Relaxed structures from a DFT study of these cases:
- tetraisopropoxohafnium adsorbed on amorphous Si3N4 with 4.3 NH2 and 4.3 NH per nm²
- the reaction N-H* + Hf(OiPr)4 → N-Hf(OiPr)3* + iPrOH (Hf(OiPr)4 = tetraisopropoxohafnium) on amorphous Si3N4 with 4.3 NH2 and 4.3 NH per nm²

They can include metastable forms and reference structures, such as a clean host or a free molecule. Learned potentials proposed many of the starting structures, and made any amorphous part.

A slab (C12H84HfN92O4Si62), relaxed in r2SCAN+rVV10 with the first 78 atoms held:
255
Lattice="14.8504 0 0 -0.2059 15.6823 0 0 0 32.5" pbc="T T F"
H 13.02 4.703 6
H 5.492 12.544 6
H 11.577 2.737 6.169
H 2.224 5.796 6.18
H 4.048 10.578 6.169
H 9.546 13.637 6.18
H 4.895 0.087 6.398
H 6.408 2.757 6.418
H 12.217 7.928 6.398
H 13.73 10.598 6.418
H 0.223 4.558 6.589
H 7.545 12.399 6.589
H 4.157 3.87 6.727
H 11.479 11.711 6.727
H 0.017 7.137 6.786
H 7.34 14.978 6.786
Si 12.192 3.86 6.898
Si 4.664 11.701 6.898
H 9.923 7.277 7.009
H 2.395 15.118 7.009
H 13.265 0.943 7.178
H 5.736 8.784 7.178
N 12.342 7.451 7.282
N 4.814 15.292 7.282
H 1.965 1.413 7.474
N 8.97 2.868 7.483
N 0.587 4.529 7.536
Si 2.178 5.07 7.478
H 9.287 9.254 7.474
N 1.441 10.709 7.483
N 7.909 12.37 7.536
Si 9.501 12.911 7.478
N 3.631 4.099 7.553
H 8.647 6.42 7.608
H 5.314 6.986 7.606
N 10.953 11.94 7.553
H 1.118 14.262 7.608
H 12.636 14.827 7.606
Si 7.124 2.7 7.714
N 10.98 4.927 7.706
Si 14.446 10.541 7.714
N 3.452 12.768 7.706
N 5.484 6.014 7.828
N 12.807 13.855 7.828
Si 10.975 6.671 7.867
Si 13.918 7.426 7.882
Si 3.447 14.512 7.867
Si 6.389 15.267 7.882
N 8.33 5.551 8.019
N 0.802 13.392 8.019
N 13.073 3.293 8.276
N 5.545 11.134 8.276
N 2.119 1.667 8.433
Si 9.514 4.366 8.401
N 9.441 9.508 8.433
Si 1.986 12.207 8.401
N 6.909 1.189 8.522
Si 13.011 1.568 8.501
N 14.232 9.03 8.522
Si 5.483 9.41 8.501
Si 4.238 5.205 8.708
Si 11.56 13.046 8.708
Si 14.318 4.451 8.774
Si 6.811 5.541 8.783
N 2.79 6.118 8.84
Si 6.79 12.292 8.774
Si 14.133 13.382 8.783
N 10.112 13.959 8.84
Si 9.845 1.893 8.914
N 6.641 3.792 8.904
Si 2.317 9.734 8.914
N 13.964 11.633 8.904
N 11.346 1.037 8.985
N 3.818 8.878 8.985
N 14.023 6.166 9.137
N 6.495 14.007 9.137
N 10.729 7.092 9.543
N 3.201 14.934 9.543
Si 3.138 1.029 9.628
N 14.39 1.175 9.557
Si 0.963 2.199 9.615
Si 10.449 8.858 9.641
N 6.867 9.001 9.561
Si 8.273 10.035 9.6
N 9.854 3.391 9.785
Si 2.901 7.547 9.833
N 2.325 11.234 9.78
Si 10.225 15.387 9.834
N 9.028 0.708 9.892
N 1.5 8.548 9.887
N 4.62 1.693 9.998
Si 5.545 3.101 10.041
N 0.448 3.795 10
Si 12.877 10.93 10.045
N 7.758 11.629 10
N 11.919 9.538 10.056
Si 7.381 1.081 10.214
Si 14.705 8.928 10.221
N 4.691 4.553 10.341
N 6.491 6.386 10.329
N 12.003 12.37 10.339
N 13.731 14.242 10.304
N 2.15 1.872 10.807
Si 13.791 6.34 10.825
N 9.436 9.695 10.803
Si 6.271 14.184 10.826
Si 14.514 0.038 10.89
Si 7.068 7.87 10.924
N 6.783 2.472 11.096
Si 11.006 6.265 11.121
N 14.132 10.332 11.085
Si 3.487 14.103 11.108
N 13.678 7.952 11.247
N 6.352 0.109 11.251
N 12.502 5.321 11.282
N 4.981 13.173 11.3
Si 10.174 3.42 11.445
Si 2.629 11.251 11.435
Si 5.738 5.378 11.506
N 3.525 7.374 11.452
Si 13.043 13.217 11.496
N 10.843 15.209 11.451
Si 4.929 1.021 11.613
Si 0.703 4.347 11.625
N 0.389 5.979 11.596
Si 8.027 12.191 11.613
N 7.716 13.821 11.593
N 0.901 15.153 11.604
Si 12.245 8.828 11.652
N 11.701 2.651 11.803
N 9.933 5.097 11.756
N 8.471 7.377 11.767
N 4.159 10.492 11.789
N 2.42 12.93 11.762
N 3.548 15.517 12.146
N 2.311 4.338 12.245
N 11.097 7.638 12.191
N 6.161 8.609 12.239
Si 10.038 10.505 12.187
N 9.642 12.164 12.199
N 13.69 0.753 12.258
Si 11.938 0.945 12.263
Si 2.692 2.669 12.261
Si 4.41 8.788 12.251
N 14.479 12.598 12.336
Si 12.727 3.961 12.387
N 7.153 4.738 12.358
Si 8.496 5.796 12.43
Si 5.172 11.785 12.373
Si 0.977 13.627 12.419
N 9.083 2.656 12.521
Si 7.443 3.066 12.54
Si 3.113 5.931 12.54
H 0.53 6.475 12.47
N 1.55 10.462 12.493
Si 10.436 13.763 12.526
H 7.899 14.304 12.47
N 4.341 2.344 12.583
N 14.398 3.47 12.59
N 11.681 10.18 12.624
Si -0.084 10.918 12.552
N 6.845 11.332 12.588
Si 2.138 0.119 12.837
N 4.768 5.686 12.895
N 12.084 13.509 12.891
Si 14.696 1.879 13.226
H 9.485 2.022 13.203
Si 9.61 7.905 13.191
Si 7.156 9.736 13.154
N 1.621 1.706 13.314
N 8.939 9.62 13.331
H 1.977 9.951 13.256
H 4.796 2.59 13.455
H 11.753 10.087 13.634
H 5.098 5.184 13.707
H 12.388 12.943 13.671
N 2.148 6.513 13.826
N 9.433 14.29 13.803
N 11.34 0.92 13.9
N 3.862 8.815 13.906
N 1.456 14.484 13.87
N 6.749 2.487 14.03
N 12.255 4.431 13.986
N 8.885 6.496 13.955
N 4.629 12.046 14.01
H 11.258 4.514 14.144
N 14.288 10.429 14.115
H 3.649 12.3 14.076
H 6.883 1.503 14.234
H 2.261 7.448 14.185
H 9.557 15.206 14.207
H 4.083 9.705 14.344
H 11.623 0.091 14.413
H 11.721 1.715 14.406
H 1.668 5.872 14.436
H 13.111 8.145 14.434
H 4.186 8.056 14.493
H 14.644 9.567 14.497
H 13.389 10.644 14.511
H 5.161 12.728 14.535
H 9.121 13.582 14.46
H 2.004 14.099 14.625
H 12.671 3.858 14.711
H 9.313 6.033 14.741
H 11.375 6.553 14.7
N 14.073 1.78 14.842
H 7.045 3.019 14.84
O 10.431 8.37 14.756
H 6.822 13.838 14.792
N 6.878 9.567 14.89
H 13.885 0.827 15.131
H 6.634 8.612 15.137
H 6.167 10.183 15.271
C 11.328 7.416 15.364
C 12.731 7.973 15.44
H 14.716 2.177 15.516
Hf 9.238 10.141 15.535
H 11.613 13.577 15.525
O 11.029 10.955 15.719
O 8.371 11.928 15.717
H 13.388 7.246 15.925
C 6.957 13.878 15.875
H 12.753 8.907 16.005
H 7.761 14.589 16.08
H 12.875 11.588 16.318
H 6.042 14.259 16.337
H 6.417 11.865 16.356
C 7.312 12.506 16.44
C 11.479 13.194 16.536
C 11.822 11.713 16.613
H 9.796 6.625 16.681
C 10.827 6.979 16.728
H 10.434 13.348 16.813
H 11.456 6.169 17.104
O 8.801 9.338 17.226
H 12.117 13.77 17.211
H 10.861 7.806 17.44
H 6.243 8.502 17.395
C 7.669 12.616 17.917
C 11.663 11.183 18.03
H 8.404 7.535 18.086
H 11.889 10.116 18.068
H 8.496 13.317 18.053
C 8.222 8.603 18.274
C 6.717 8.829 18.321
H 7.977 11.644 18.302
H 10.634 11.323 18.37
H 6.495 9.888 18.466
H 6.816 12.973 18.5
H 12.332 11.705 18.718
H 6.272 8.267 19.145
H 9.965 8.824 19.531
C 8.887 8.977 19.59
H 8.704 10.028 19.825
H 8.494 8.368 20.407

A slab (C12H84HfN92O4Si62), relaxed in r2SCAN+rVV10 with the first 78 atoms held:
255
Lattice="14.8504 0 0 -0.2059 15.6823 0 0 0 32.5" pbc="T T F"
H 13.02 4.703 6
H 5.492 12.544 6
H 11.577 2.737 6.169
H 2.224 5.796 6.18
H 4.048 10.578 6.169
H 9.546 13.637 6.18
H 4.895 0.087 6.398
H 6.408 2.757 6.418
H 12.217 7.928 6.398
H 13.73 10.598 6.418
H 0.223 4.558 6.589
H 7.545 12.399 6.589
H 4.157 3.87 6.727
H 11.479 11.711 6.727
H 0.017 7.137 6.786
H 7.34 14.978 6.786
Si 12.192 3.86 6.898
Si 4.664 11.701 6.898
H 9.923 7.277 7.009
H 2.395 15.118 7.009
H 13.265 0.943 7.178
H 5.736 8.784 7.178
N 12.342 7.451 7.282
N 4.814 15.292 7.282
H 1.965 1.413 7.474
N 8.97 2.868 7.483
N 0.587 4.529 7.536
Si 2.178 5.07 7.478
H 9.287 9.254 7.474
N 1.441 10.709 7.483
N 7.909 12.37 7.536
Si 9.501 12.911 7.478
N 3.631 4.099 7.553
H 8.647 6.42 7.608
H 5.314 6.986 7.606
N 10.953 11.94 7.553
H 1.118 14.262 7.608
H 12.636 14.827 7.606
Si 7.124 2.7 7.714
N 10.98 4.927 7.706
Si 14.446 10.541 7.714
N 3.452 12.768 7.706
N 5.484 6.014 7.828
N 12.807 13.855 7.828
Si 10.975 6.671 7.867
Si 13.918 7.426 7.882
Si 3.447 14.512 7.867
Si 6.389 15.267 7.882
N 8.33 5.551 8.019
N 0.802 13.392 8.019
N 13.073 3.293 8.276
N 5.545 11.134 8.276
N 2.119 1.667 8.433
Si 9.514 4.366 8.401
N 9.441 9.508 8.433
Si 1.986 12.207 8.401
N 6.909 1.189 8.522
Si 13.011 1.568 8.501
N 14.232 9.03 8.522
Si 5.483 9.41 8.501
Si 4.238 5.205 8.708
Si 11.56 13.046 8.708
Si 14.318 4.451 8.774
Si 6.811 5.541 8.783
N 2.79 6.118 8.84
Si 6.79 12.292 8.774
Si 14.133 13.382 8.783
N 10.112 13.959 8.84
Si 9.845 1.893 8.914
N 6.641 3.792 8.904
Si 2.317 9.734 8.914
N 13.964 11.633 8.904
N 11.346 1.037 8.985
N 3.818 8.878 8.985
N 14.023 6.166 9.137
N 6.495 14.007 9.137
N 10.729 7.092 9.543
N 3.201 14.934 9.543
Si 3.137 1.026 9.63
N 14.386 1.173 9.561
Si 0.964 2.194 9.613
Si 10.461 8.868 9.627
N 6.86 9.007 9.559
Si 8.284 10.032 9.616
N 9.87 3.391 9.792
Si 2.906 7.546 9.837
N 2.333 11.232 9.788
Si 10.222 15.385 9.842
N 9.027 0.712 9.893
N 1.5 8.548 9.89
N 4.621 1.686 10
Si 5.539 3.099 10.04
N 0.465 3.796 9.98
N 11.946 9.523 9.998
Si 12.865 10.936 10.039
N 7.77 11.63 9.995
Si 7.379 1.086 10.218
Si 14.706 8.926 10.218
N 4.676 4.536 10.345
N 6.419 6.384 10.319
N 11.999 12.374 10.342
N 13.734 14.229 10.314
N 2.147 1.868 10.811
Si 13.796 6.345 10.817
N 9.471 9.702 10.808
Si 6.269 14.185 10.823
Si 14.507 0.033 10.893
Si 6.986 7.872 10.898
N 6.779 2.484 11.099
Si 11.012 6.256 11.102
N 14.109 10.322 11.097
Si 3.494 14.099 11.1
N 6.355 0.112 11.254
N 12.507 5.319 11.262
N 13.679 7.951 11.256
N 4.979 13.166 11.269
Si 10.163 3.417 11.461
Si 5.71 5.376 11.518
N 3.526 7.372 11.453
Si 2.656 11.258 11.451
Si 13.037 13.212 11.51
N 10.835 15.202 11.46
Si 4.925 1.017 11.617
Si 0.717 4.341 11.601
N 0.378 5.966 11.591
N 8.428 7.308 11.618
Si 12.249 8.855 11.616
Si 8.025 12.18 11.617
N 7.715 13.816 11.59
N 0.893 15.152 11.61
N 9.946 5.093 11.769
N 4.183 10.506 11.834
N 2.422 12.937 11.757
N 11.681 2.662 11.895
N 11.081 7.664 12.149
N 3.544 15.514 12.138
N 2.309 4.335 12.237
N 9.63 12.165 12.231
N 13.681 0.747 12.26
Si 11.929 0.924 12.309
Si 2.688 2.669 12.266
Si 12.755 3.95 12.344
N 6.163 8.588 12.265
Si 4.412 8.789 12.275
Si 10.012 10.501 12.262
N 7.154 4.756 12.384
Si 8.51 5.787 12.438
H 0.576 6.475 12.447
Si 5.21 11.826 12.401
N 14.483 12.597 12.368
Si 0.986 13.626 12.421
N 9.065 2.653 12.524
N 14.401 3.434 12.513
Si 3.091 5.937 12.547
N 1.554 10.491 12.512
Si -0.082 10.914 12.541
Si 10.418 13.755 12.545
H 7.847 14.298 12.472
N 4.332 2.333 12.593
Si 7.426 3.07 12.551
N 11.66 10.172 12.587
N 6.872 11.305 12.58
Si 2.141 0.115 12.832
Si 9.464 7.958 12.846
N 4.741 5.667 12.909
N 12.071 13.5 12.899
Si 14.702 1.879 13.206
H 9.464 2.027 13.215
Si 7.166 9.723 13.227
H 1.971 9.918 13.238
N 1.61 1.698 13.315
N 8.942 9.545 13.316
H 12.125 10.442 13.448
H 4.792 2.602 13.457
H 5.07 5.178 13.729
H 12.406 13.022 13.724
N 2.076 6.523 13.787
N 11.346 0.857 13.92
N 8.994 6.647 13.885
N 3.802 8.768 13.905
N 9.446 14.277 13.852
N 1.463 14.485 13.874
N 6.729 2.5 14.037
N 12.42 4.523 13.99
H 12.682 5.507 14.045
N 14.067 10.367 14.032
N 4.79 12.425 13.957
H 2.133 7.471 14.123
H 3.881 12.849 14.072
H 6.795 1.505 14.221
H 11.432 4.498 14.233
H 9.459 15.216 14.214
H 1.506 5.9 14.345
H 14.158 9.385 14.262
H 11.519 0 14.43
H 4.024 7.923 14.421
H 4.212 9.54 14.423
H 8.896 13.617 14.375
H 11.454 1.659 14.561
H 9.548 6.262 14.636
H 2.018 14.11 14.629
N 6.519 9.658 14.831
H 14.347 10.908 14.84
H 5.038 11.855 14.754
N 14.111 1.783 14.87
H 7.069 2.993 14.854
H 13.409 1.057 14.977
H 9.409 3.942 15.032
H 12.266 7.514 15.03
H 6.376 8.712 15.167
H 2.408 4.376 15.25
H 0.044 1.548 15.475
H 7.11 10.133 15.504
O 0.396 4.285 15.616
H 13.937 7.451 15.641
H 2.031 2.061 15.802
C 12.898 7.675 15.909
O 11.583 2.691 15.975
Hf 13.363 3.737 16.11
C 9.528 3.934 16.12
C 1.721 4.183 16.091
H 9.761 1.806 16.2
H 12.82 8.729 16.185
H 10.073 4.831 16.428
C 10.31 2.698 16.558
C 2.059 2.79 16.614
H 8.532 3.966 16.574
O 12.599 5.433 16.691
H 1.726 6.236 16.768
H 3.07 2.78 17.031
C 12.477 6.77 17.063
C 1.961 5.243 17.159
H 11.417 6.974 17.29
H 1.358 2.501 17.397
H 3 5.242 17.497
O 13.854 2.954 17.814
H 1.312 5.05 18.017
C 10.398 2.62 18.075
H 14.358 6.876 18.103
H 13.271 0.435 18.297
C 13.299 7.042 18.314
H 10.964 1.737 18.374
H 0.161 0.661 18.542
H 9.406 2.571 18.53
H 10.915 3.505 18.458
H 13.166 8.069 18.661
C 14.023 0.867 18.961
C 13.811 2.37 19.083
H 13 6.362 19.113
H 12.816 2.544 19.519
H 1.003 2.84 19.626
H 13.951 0.377 19.935
C -0.008 3.02 19.996
H 14.68 4.098 20.037
H 14.769 2.619 21.01

A slab (C12H84HfN92O4Si62), relaxed in r2SCAN+rVV10 with the first 78 atoms held:
255
Lattice="14.8504 0 0 -0.2059 15.6823 0 0 0 32.5" pbc="T T F"
H 13.02 4.703 6
H 5.492 12.544 6
H 11.577 2.737 6.169
H 2.224 5.796 6.18
H 4.048 10.578 6.169
H 9.546 13.637 6.18
H 4.895 0.087 6.398
H 6.408 2.757 6.418
H 12.217 7.928 6.398
H 13.73 10.598 6.418
H 0.223 4.558 6.589
H 7.545 12.399 6.589
H 4.157 3.87 6.727
H 11.479 11.711 6.727
H 0.017 7.137 6.786
H 7.34 14.978 6.786
Si 12.192 3.86 6.898
Si 4.664 11.701 6.898
H 9.923 7.277 7.009
H 2.395 15.118 7.009
H 13.265 0.943 7.178
H 5.736 8.784 7.178
N 12.342 7.451 7.282
N 4.814 15.292 7.282
H 1.965 1.413 7.474
N 8.97 2.868 7.483
N 0.587 4.529 7.536
Si 2.178 5.07 7.478
H 9.287 9.254 7.474
N 1.441 10.709 7.483
N 7.909 12.37 7.536
Si 9.501 12.911 7.478
N 3.631 4.099 7.553
H 8.647 6.42 7.608
H 5.314 6.986 7.606
N 10.953 11.94 7.553
H 1.118 14.262 7.608
H 12.636 14.827 7.606
Si 7.124 2.7 7.714
N 10.98 4.927 7.706
Si 14.446 10.541 7.714
N 3.452 12.768 7.706
N 5.484 6.014 7.828
N 12.807 13.855 7.828
Si 10.975 6.671 7.867
Si 13.918 7.426 7.882
Si 3.447 14.512 7.867
Si 6.389 15.267 7.882
N 8.33 5.551 8.019
N 0.802 13.392 8.019
N 13.073 3.293 8.276
N 5.545 11.134 8.276
N 2.119 1.667 8.433
Si 9.514 4.366 8.401
N 9.441 9.508 8.433
Si 1.986 12.207 8.401
N 6.909 1.189 8.522
Si 13.011 1.568 8.501
N 14.232 9.03 8.522
Si 5.483 9.41 8.501
Si 4.238 5.205 8.708
Si 11.56 13.046 8.708
Si 14.318 4.451 8.774
Si 6.811 5.541 8.783
N 2.79 6.118 8.84
Si 6.79 12.292 8.774
Si 14.133 13.382 8.783
N 10.112 13.959 8.84
Si 9.845 1.893 8.914
N 6.641 3.792 8.904
Si 2.317 9.734 8.914
N 13.964 11.633 8.904
N 11.346 1.037 8.985
N 3.818 8.878 8.985
N 14.023 6.166 9.137
N 6.495 14.007 9.137
N 10.729 7.092 9.543
N 3.201 14.934 9.543
N 6.864 9.012 9.547
Si 3.141 1.029 9.63
N 14.388 1.169 9.559
Si 0.965 2.195 9.618
Si 10.469 8.868 9.619
Si 8.288 10.037 9.614
N 9.856 3.395 9.792
Si 2.902 7.547 9.84
N 2.322 11.233 9.785
Si 10.223 15.388 9.838
N 9.026 0.709 9.889
N 1.498 8.553 9.888
N 4.629 1.678 9.995
Si 5.539 3.094 10.04
N 0.448 3.792 9.998
N 11.952 9.524 9.987
Si 12.864 10.94 10.036
N 7.754 11.626 10.014
Si 7.379 1.086 10.221
Si 14.705 8.925 10.214
N 4.674 4.533 10.343
N 6.414 6.386 10.303
N 11.998 12.376 10.344
N 13.739 14.23 10.315
N 2.153 1.87 10.809
Si 13.816 6.34 10.827
N 9.486 9.715 10.797
Si 6.27 14.18 10.827
Si 14.515 0.035 10.897
Si 6.979 7.87 10.869
N 6.776 2.479 11.111
Si 11.049 6.258 11.097
N 14.097 10.317 11.103
Si 3.497 14.101 11.105
N 13.686 7.95 11.249
N 6.359 0.106 11.252
N 12.524 5.322 11.273
N 4.987 13.158 11.295
Si 2.642 11.257 11.441
Si 10.186 3.414 11.453
Si 5.724 5.358 11.507
N 3.506 7.397 11.461
Si 13.042 13.214 11.51
N 10.839 15.214 11.459
Si 4.936 1.02 11.624
Si 0.713 4.344 11.622
N 0.407 5.979 11.596
N 8.432 7.325 11.583
Si 12.269 8.866 11.605
Si 8.015 12.174 11.641
N 7.703 13.804 11.612
N 0.901 15.151 11.613
N 11.712 2.665 11.83
N 9.979 5.103 11.777
N 4.165 10.492 11.799
N 2.426 12.933 11.761
N 11.09 7.676 12.131
N 3.551 15.512 12.141
N 2.317 4.334 12.236
N 6.166 8.584 12.242
Si 10.03 10.523 12.24
N 9.627 12.179 12.246
N 13.692 0.749 12.265
Si 11.943 0.953 12.278
Si 2.699 2.667 12.269
N 7.192 4.771 12.322
Si 4.414 8.787 12.264
Si 12.744 3.979 12.406
Si 8.524 5.794 12.373
Si 5.189 11.777 12.393
N 14.487 12.598 12.369
Si 0.991 13.63 12.425
N 9.081 2.637 12.502
Si 7.451 3.092 12.548
Si 3.126 5.92 12.542
H 0.565 6.46 12.479
N 1.551 10.507 12.525
Si -0.091 10.916 12.545
Si 10.425 13.776 12.541
H 7.871 14.307 12.478
N 4.333 2.316 12.604
N 14.406 3.468 12.584
N 11.668 10.183 12.574
N 6.859 11.29 12.627
Si 2.147 0.122 12.839
Si 9.485 7.984 12.784
N 4.761 5.573 12.88
N 12.074 13.5 12.899
Si 14.7 1.884 13.229
Si 7.197 9.679 13.212
H 1.925 9.84 13.188
N 1.62 1.703 13.313
H 9.499 2.114 13.264
N 8.958 9.553 13.279
H 4.851 2.727 13.374
H 12.145 10.481 13.419
H 12.406 13.019 13.723
H 5.22 5.818 13.765
N 2.144 6.531 13.805
N 9.44 14.343 13.823
N 11.349 0.931 13.914
N 8.979 6.667 13.867
N 3.912 8.795 13.926
N 1.469 14.484 13.877
N 12.306 4.535 13.977
N 14.053 10.361 14.028
N 4.66 12.092 14.017
N 6.744 2.652 14.056
H 11.35 4.817 14.14
H 3.727 12.482 14.09
H 2.376 7.441 14.183
H 14.092 9.369 14.234
H 9.555 15.277 14.189
H 4.011 9.715 14.348
H 11.635 0.108 14.434
H 6.92 1.735 14.443
H 11.728 1.73 14.416
H 1.823 5.881 14.507
H 9.681 6.246 14.47
H 4.346 8.086 14.515
H 9.063 13.68 14.48
H 5.289 12.659 14.571
H 2.033 14.11 14.625
N 14.062 1.816 14.838
H 6.879 3.359 14.771
H 12.656 3.99 14.754
H 14.355 10.869 14.849
H 11.53 8.709 14.863
N 6.874 9.278 14.896
H 13.911 0.871 15.169
H 5.911 9.336 15.205
O 5.782 6.483 15.418
H 14.669 2.277 15.506
H 4.134 5.273 15.46
H 7.444 9.861 15.506
H 9.98 10.633 15.553
H 9.868 3.219 15.787
Hf 7.678 7.119 15.925
C 11.66 8.457 15.918
H 11.819 7.38 15.997
C 4.784 5.806 16.173
O 8.38 5.323 16.326
H 3.43 7.508 16.284
O 9.315 8.164 16.296
H 12.556 8.965 16.285
H 8.346 2.655 16.491
H 6.002 4.057 16.586
C 10.178 10.379 16.599
C 9.292 3.15 16.716
C 10.432 8.879 16.716
H 11.029 5.275 16.831
C 3.925 6.799 16.95
H 11.036 10.957 16.95
C 5.37 4.766 17.121
H 9.308 10.66 17.199
C 9.051 4.544 17.279
H 9.846 2.527 17.423
H 3.149 6.275 17.514
H 4.565 4.21 17.608
H 4.556 7.354 17.646
C 10.358 5.205 17.693
O 6.97 7.674 17.67
H 10.626 8.648 17.778
H 5.977 5.25 17.889
H 10.176 6.217 18.06
H 8.41 4.45 18.172
H 6.811 10.261 18.201
H 10.86 4.63 18.474
H 8.519 8.539 18.694
C 7.453 8.298 18.83
C 6.693 9.597 19.06
H 5.627 9.389 19.186
H 7.867 6.426 19.819
H 7.054 10.117 19.949
C 7.315 7.349 20.011
H 6.264 7.093 20.163
H 7.701 7.799 20.928
